Relaxed structures: Pnma TcP3(100) on P-3m1 MgAl2C2(10-11)

4 cells of TcP3(100) on 3 of MgAl2C2(10-11), with [021] along [1-10-1]; the film is strained by +3.9% and −1.6% in the plane and +0.2% along its normal. The learned potential PET-MAD placed the film on the substrate, for up to three pairs of terminations. DFT then relaxed up to 6 Å on each side of the interface, with the rest of the substrate held and the rest of the film rigid, and the same atoms of each slab alone.

The interface (42 Al, 42 C, 21 Mg, 72 P and 24 Tc atoms), relaxed in r2SCAN+rVV10:
201
Lattice="-5.0493 -6.4559 0 5.0493 -6.4559 0 0 0 53.76" pbc="T T F"
Al -0.003 -10.642 6.899
Al -1.686 -4.186 6.899
Al 1.68 -4.186 6.899
C -1.684 -9.737 7.34
C 1.682 -9.737 7.34
C -0.001 -3.281 7.34
Mg -3.364 -7.785 7.476
Mg 0.002 -7.785 7.476
Mg 3.369 -7.785 7.476
C -0.001 -12.511 7.713
C -1.685 -6.055 7.713
C 1.682 -6.055 7.713
Al -3.369 -5.281 8.423
Al -0.003 -5.281 8.423
Al 3.364 -5.281 8.423
Al -1.683 -9.259 9.3
Al 1.683 -9.259 9.3
Al 0 -2.803 9.3
C -3.366 -8.408 9.979
C 0 -8.408 9.979
C 3.366 -8.408 9.979
Mg -1.684 -6.582 10.185
Mg 1.682 -6.582 10.185
Mg -0.001 -0.126 10.185
C -3.366 -4.766 10.356
C 0 -4.766 10.356
C 3.366 -4.766 10.356
Al -0.001 -10.354 10.979
Al -1.684 -3.898 10.979
Al 1.683 -3.898 10.979
Al -3.366 -7.944 11.936
Al 0 -7.944 11.936
Al 3.366 -7.944 11.936
C -1.683 -7.09 12.594
C 1.683 -7.09 12.594
C 0 -0.635 12.594
Mg -3.366 -5.266 12.759
Mg 0 -5.266 12.759
Mg 3.366 -5.266 12.759
C 0 -9.896 12.925
C -1.683 -3.441 12.925
C 1.683 -3.441 12.925
Al -1.683 -9.043 13.582
Al 1.683 -9.043 13.582
Al 0 -2.587 13.582
Al -1.683 -6.627 14.537
Al 1.683 -6.627 14.537
Al 0 -0.171 14.537
C -3.366 -5.774 15.195
C 0 -5.774 15.195
C 3.366 -5.774 15.195
Mg 0 -10.405 15.36
Mg -1.683 -3.949 15.36
Mg 1.683 -3.949 15.36
C -1.683 -8.58 15.526
C 1.683 -8.58 15.526
C 0 -2.124 15.526
Al -3.366 -7.727 16.183
Al 0 -7.727 16.183
Al 3.366 -7.727 16.183
Al -3.366 -5.311 17.139
Al 0 -5.311 17.139
Al 3.366 -5.311 17.139
C 0 -10.914 17.796
C -1.683 -4.458 17.796
C 1.683 -4.458 17.796
Mg -1.683 -9.089 17.961
Mg 1.683 -9.089 17.961
Mg 0 -2.633 17.961
C -3.366 -7.264 18.127
C 0 -7.264 18.127
C 3.366 -7.264 18.127
Al 0.005 -12.851 18.773
Al -1.688 -6.418 18.796
Al 1.684 -6.392 18.768
Al -1.698 -4.016 19.745
Al 0.019 -10.476 19.784
Al 1.676 -4.007 19.77
C -1.683 -9.686 20.41
C 1.717 -9.575 20.439
Mg 3.367 -7.8 20.417
C -0.032 -3.098 20.375
Mg 0.12 -7.768 20.562
Mg -3.463 -7.72 20.559
C 0.017 -12.412 20.743
C 1.688 -5.963 20.725
C -1.714 -5.926 20.718
Al -0.029 -5.123 21.366
Al 3.378 -5.193 21.492
Al -3.358 -5.089 21.476
Al -1.678 -8.968 22.181
Al 1.697 -9.119 22.433
Al -0.003 -2.7 22.368
C -0.009 -8.223 22.868
C -3.348 -8.286 22.956
C 0.092 -4.572 23.208
C 3.431 -8.368 23.331
Mg 1.434 -6.485 23.279
C 1.551 -10.923 23.39
Mg -1.616 -6.771 23.422
Mg -4.848 -6.509 23.375
C 3.413 -4.909 23.539
Al 1.704 -3.671 23.932
Al -0.122 -9.937 24.045
Al -1.632 -4.126 23.972
P 3.17 -8.471 25.137
P 3.128 -5.432 25.294
P -1.693 -8.997 25.664
P -1.988 -5.742 25.669
Tc 1.694 -10.241 26.016
Tc -3.384 -7.586 26.242
Tc 1.609 -7.119 26.26
Tc 1.557 -4.1 26.388
P 0.178 -12.083 26.477
P -0.134 -2.445 26.546
P 0.077 -8.791 26.842
P -0.13 -5.638 26.791
P 2.667 -7.19 28.236
P -2.472 -3.951 28.238
P -2.485 -7.286 28.299
P 2.688 -4.024 28.351
P 4.21 -5.621 28.577
P -0.966 -2.391 28.625
P -1.031 -5.621 28.732
P -0.928 -8.84 28.765
P 1.707 -10.434 30.283
P -3.344 -7.227 30.322
P 1.729 -7.2 30.27
P 1.728 -4.005 30.327
Tc 0.077 -12.063 30.789
Tc 0.078 -8.835 30.789
Tc 0.078 -5.607 30.789
Tc 0.077 -2.379 30.789
P -1.584 -10.428 31.658
P -1.584 -7.2 31.658
P 3.466 -7.2 31.658
P -1.584 -3.972 31.658
P 0.941 -8.817 32.987
P -4.109 -5.589 32.987
P 0.941 -5.589 32.987
P 0.941 -2.361 32.987
Tc -2.448 -7.221 33.857
Tc 2.601 -7.221 33.857
Tc -2.448 -3.993 33.857
Tc 2.601 -3.993 33.857
P -0.81 -8.832 34.348
P -0.81 -5.605 34.348
P 4.239 -5.604 34.348
P -0.81 -2.377 34.348
P 1.569 -10.477 35.973
P -3.48 -7.249 35.973
P 1.569 -7.249 35.973
P 1.569 -4.021 35.973
P 0.093 -12.088 36.358
P 0.093 -8.86 36.358
P 0.093 -5.632 36.358
P 0.093 -2.404 36.358
P -2.576 -7.271 37.978
P 2.473 -7.271 37.978
P -2.576 -4.043 37.978
P 2.473 -4.043 37.978
Tc -0.935 -8.881 38.475
Tc -0.935 -5.653 38.475
Tc 4.114 -5.653 38.475
Tc -0.935 -2.425 38.475
P 0.728 -10.515 39.34
P -4.322 -7.287 39.34
P 0.728 -7.287 39.34
P 0.728 -4.059 39.34
P -1.797 -8.903 40.675
P -1.797 -5.675 40.675
P 3.252 -5.675 40.675
P -1.797 -2.447 40.675
Tc 1.59 -10.493 41.54
Tc -3.459 -7.265 41.54
Tc 1.59 -7.265 41.54
Tc 1.59 -4.037 41.54
P -0.051 -12.108 42.039
P -0.051 -8.88 42.039
P -0.051 -5.653 42.039
P -0.051 -2.425 42.039
P -2.464 -7.27 43.659
P 2.586 -7.27 43.659
P -2.464 -4.042 43.659
P 2.586 -4.042 43.659
P -0.988 -8.884 44.029
P -0.988 -5.656 44.029
P 4.062 -5.656 44.029
P -0.988 -2.428 44.029
P 1.729 -10.496 45.721
P -3.32 -7.268 45.721
P 1.729 -7.268 45.721
P 1.729 -4.04 45.721
Tc -0.011 -12.113 46.017
Tc -0.011 -8.885 46.017
Tc -0.011 -5.657 46.017
Tc -0.011 -2.429 46.017
P -1.528 -10.494 46.928
P -1.528 -7.266 46.928
P 3.521 -7.266 46.928
P -1.528 -4.038 46.928

The strained slab of Pnma TcP3(100) alone (72 P and 24 Tc atoms), relaxed in r2SCAN+rVV10:
96
Lattice="-5.0493 -6.4559 0 5.0493 -6.4559 0 0 0 34.56" pbc="T T F"
P -1.616 -8.888 6.425
P -1.616 -2.137 6.425
P 3.42 -5.512 6.48
P -2.052 -5.513 6.851
Tc 1.843 -10.011 7.404
Tc -3.206 -7.47 7.405
Tc 1.782 -7.029 7.423
Tc 1.782 -3.996 7.424
P 0.311 -11.969 7.672
P 0.064 -8.651 7.815
P 0.033 -5.513 7.783
P 0.064 -2.374 7.815
P -2.307 -7.176 9.422
P 2.805 -7.089 9.391
P -2.307 -3.852 9.422
P 2.805 -3.938 9.391
P -0.689 -11.97 9.726
P -0.795 -8.741 9.824
P -0.856 -5.514 9.817
P -0.796 -2.287 9.824
P 1.842 -10.349 11.434
P -3.207 -7.127 11.435
P 1.862 -7.113 11.408
P 1.862 -3.906 11.408
Tc 0.213 -11.97 11.909
Tc 0.213 -8.742 11.909
Tc 0.213 -5.515 11.909
Tc 0.213 -2.287 11.909
P -1.448 -10.336 12.777
P -1.448 -7.108 12.777
P 3.601 -7.108 12.777
P -1.448 -3.88 12.777
P 1.076 -8.725 14.107
P -3.973 -5.497 14.107
P 1.076 -5.497 14.107
P 1.076 -2.269 14.107
Tc -2.313 -7.128 14.976
Tc 2.737 -7.128 14.976
Tc -2.313 -3.9 14.976
Tc 2.737 -3.901 14.976
P -0.674 -11.968 15.467
P -0.674 -8.74 15.467
P -0.674 -5.512 15.467
P -0.674 -2.284 15.467
P 1.705 -10.385 17.093
P -3.345 -7.157 17.093
P 1.705 -7.157 17.093
P 1.705 -3.929 17.093
P 0.229 -11.996 17.477
P 0.229 -8.768 17.477
P 0.229 -5.54 17.477
P 0.229 -2.312 17.477
P -2.441 -7.179 19.097
P 2.609 -7.179 19.097
P -2.441 -3.951 19.097
P 2.608 -3.95 19.097
Tc -0.799 -8.789 19.594
Tc -0.799 -5.561 19.594
Tc 4.25 -5.561 19.594
Tc -0.799 -2.333 19.594
P 0.863 -10.423 20.459
P -4.186 -7.195 20.459
P 0.863 -7.195 20.459
P 0.863 -3.967 20.459
P -1.661 -8.811 21.795
P -1.662 -5.583 21.795
P 3.388 -5.583 21.795
P -1.661 -2.355 21.795
Tc 1.726 -10.401 22.66
Tc -3.324 -7.173 22.66
Tc 1.726 -7.173 22.66
Tc 1.726 -3.945 22.66
P 0.084 -12.016 23.159
P 0.084 -8.788 23.159
P 0.084 -5.561 23.159
P 0.084 -2.333 23.159
P -2.328 -7.178 24.779
P 2.721 -7.178 24.779
P -2.328 -3.95 24.779
P 2.721 -3.95 24.779
P -0.852 -8.792 25.148
P -0.852 -5.564 25.148
P 4.197 -5.564 25.148
P -0.852 -2.336 25.148
P 1.865 -10.404 26.84
P -3.184 -7.176 26.84
P 1.865 -7.176 26.84
P 1.865 -3.948 26.84
Tc 0.125 -12.021 27.137
Tc 0.125 -8.793 27.137
Tc 0.125 -5.565 27.137
Tc 0.125 -2.337 27.137
P -1.392 -10.402 28.048
P -1.392 -7.174 28.048
P 3.657 -7.174 28.048
P -1.392 -3.946 28.048
